Relaxed crystal structures

Li2CuTaSe4 (P-42m), relaxed in HSE06:
{"group": "P-42m", "cell": {"a": 6.293, "c": 5.714}, "sites": [["Ta", "1a", 0, 0, 0], ["Cu", "1c", 0, 0, 0.5], ["Li", "2e", 0.5, 0, 0], ["Se", "4n", 0.2222, 0.2222, 0.2401]]}

Li2CuTaTe2S2 (Cmm2), relaxed in HSE06:
{"group": "Cmm2", "cell": {"a": 8.588, "b": 9.397, "c": 5.75}, "sites": [["Ta", "2a", 0, 0, 0], ["Cu", "2a", 0, 0, 0.5079], ["Li", "4c", 0.25, 0.25, 0.9636], ["Te", "4d", 0.2538, 0, 0.2529], ["S", "4e", 0, 0.1961, 0.7679]]}

SrCuBSe3 (P63/m), relaxed in HSE06:
{"group": "P6_3/m", "cell": {"a": 6.547, "c": 8.69}, "sites": [["Sr", "2b", 0, 0, 0], ["B", "2c", "1/3", "2/3", 0.25], ["Cu", "2d", "2/3", "1/3", 0.25], ["Se", "6h", 0.3209, 0.3628, 0.25]]}

SrCuBSe3 (P21), relaxed in HSE06:
{"group": "P2_1", "cell": {"a": 6.335, "b": 8.272, "c": 6.449, "beta": 119.65}, "sites": [["Sr", "2a", 0.1444, 0, 0.1233], ["Cu", "2a", 0.3664, 0.2472, 0.6906], ["B", "2a", 0.3068, 0.7475, 0.6335], ["Se", "2a", 0.0114, 0.708, 0.331], ["Se", "2a", 0.2996, 0.697, 0.924], ["Se", "2a", 0.4047, 0.3367, 0.3623]]}

BaCuBSe3 (P21), relaxed in HSE06:
{"group": "P2_1", "cell": {"a": 6.283, "b": 8.88, "c": 6.395, "beta": 117.98}, "sites": [["Ba", "2a", 0.161, 0, 0.1098], ["Cu", "2a", 0.3445, 0.2466, 0.6863], ["B", "2a", 0.334, 0.7475, 0.6474], ["Se", "2a", 0.0425, 0.7146, 0.3496], ["Se", "2a", 0.3355, 0.6784, 0.937], ["Se", "2a", 0.3851, 0.3388, 0.3585]]}

BaCuBSe3 (P21), relaxed in HSEsol:
{"group": "P2_1", "cell": {"a": 6.183, "b": 8.612, "c": 6.308, "beta": 117.55}, "sites": [["Ba", "2a", 0.1629, 0, 0.1151], ["Cu", "2a", 0.3427, 0.2467, 0.6819], ["B", "2a", 0.3362, 0.7477, 0.6515], ["Se", "2a", 0.0439, 0.707, 0.3546], ["Se", "2a", 0.3406, 0.6743, 0.9438], ["Se", "2a", 0.3845, 0.3471, 0.3573]]}

KLaCu2B2Se6 (P-3), relaxed in HSE06:
{"group": "P-3", "cell": {"a": 6.531, "c": 9.195}, "sites": [["La", "1a", 0, 0, 0], ["K", "1b", 0, 0, 0.5], ["B", "2d", "1/3", "2/3", 0.2107], ["Cu", "2d", "2/3", "1/3", 0.2061], ["Se", "6g", 0.3196, 0.3618, 0.2204]]}

KLaCu2B2S6 (P1), relaxed in HSE06:
{"group": "P1", "cell": {"a": 5.919, "b": 8.759, "c": 6.021, "alpha": 83.35, "beta": 119.5, "gamma": 93.2}, "sites": [["La", "1a", 0.15, 0, 0.115], ["K", "1a", 0.8832, 0.5087, 0.9455], ["Cu", "1a", 0.3645, 0.206, 0.7268], ["Cu", "1a", 0.6862, 0.8083, 0.3475], ["B", "1a", 0.6821, 0.2148, 0.3929], ["B", "1a", 0.3501, 0.786, 0.6892], ["S", "1a", 0.9766, 0.2389, 0.6891], ["S", "1a", 0.6769, 0.1269, 0.1303], ["S", "1a", 0.3806, 0.2771, 0.3646], ["S", "1a", 0.0667, 0.7355, 0.3957], ["S", "1a", 0.3386, 0.7425, 0.9844], ["S", "1a", 0.6288, 0.871, 0.6717]]}

KYCu2B2S6 (P-3), relaxed in HSE06:
{"group": "P-3", "cell": {"a": 6.146, "c": 8.537}, "sites": [["Y", "1a", 0, 0, 0], ["K", "1b", 0, 0, 0.5], ["B", "2d", "1/3", "2/3", 0.1983], ["Cu", "2d", "2/3", "1/3", 0.1974], ["S", "6g", 0.318, 0.364, 0.2066]]}

KCu2ScB2S6 (P-3), relaxed in HSEsol:
{"group": "P-3", "cell": {"a": 6.008, "c": 8.257}, "sites": [["Sc", "1a", 0, 0, 0], ["K", "1b", 0, 0, 0.5], ["B", "2d", "1/3", "2/3", 0.1841], ["Cu", "2d", "2/3", "1/3", 0.1831], ["S", "6g", 0.3095, 0.3544, 0.1953]]}

NaCu2ScB2S6 (P-3), relaxed in HSEsol:
{"group": "P-3", "cell": {"a": 6.001, "c": 7.367}, "sites": [["Sc", "1a", 0, 0, 0], ["Na", "1b", 0, 0, 0.5], ["B", "2d", "1/3", "2/3", 0.2095], ["Cu", "2d", "2/3", "1/3", 0.2124], ["S", "6g", 0.3091, 0.3539, 0.2203]]}

KCu2ScB2S6 (P-3), relaxed in HSE06:
{"group": "P-3", "cell": {"a": 6.06, "c": 8.358}, "sites": [["Sc", "1a", 0, 0, 0], ["K", "1b", 0, 0, 0.5], ["B", "2d", "1/3", "2/3", 0.1844], ["Cu", "2d", "2/3", "1/3", 0.1863], ["S", "6g", 0.3087, 0.3557, 0.195]]}

KCu2ScB2S6 (P63/m), relaxed in HSE06:
{"group": "P6_3/m", "cell": {"a": 6.06, "c": 16.726}, "sites": [["Sc", "2b", 0, 0, 0], ["K", "2a", 0, 0, 0.25], ["B", "4f", "1/3", "2/3", 0.0922], ["Cu", "4f", "2/3", "1/3", 0.0932], ["S", "12i", 0.3086, 0.3556, 0.0975]]}
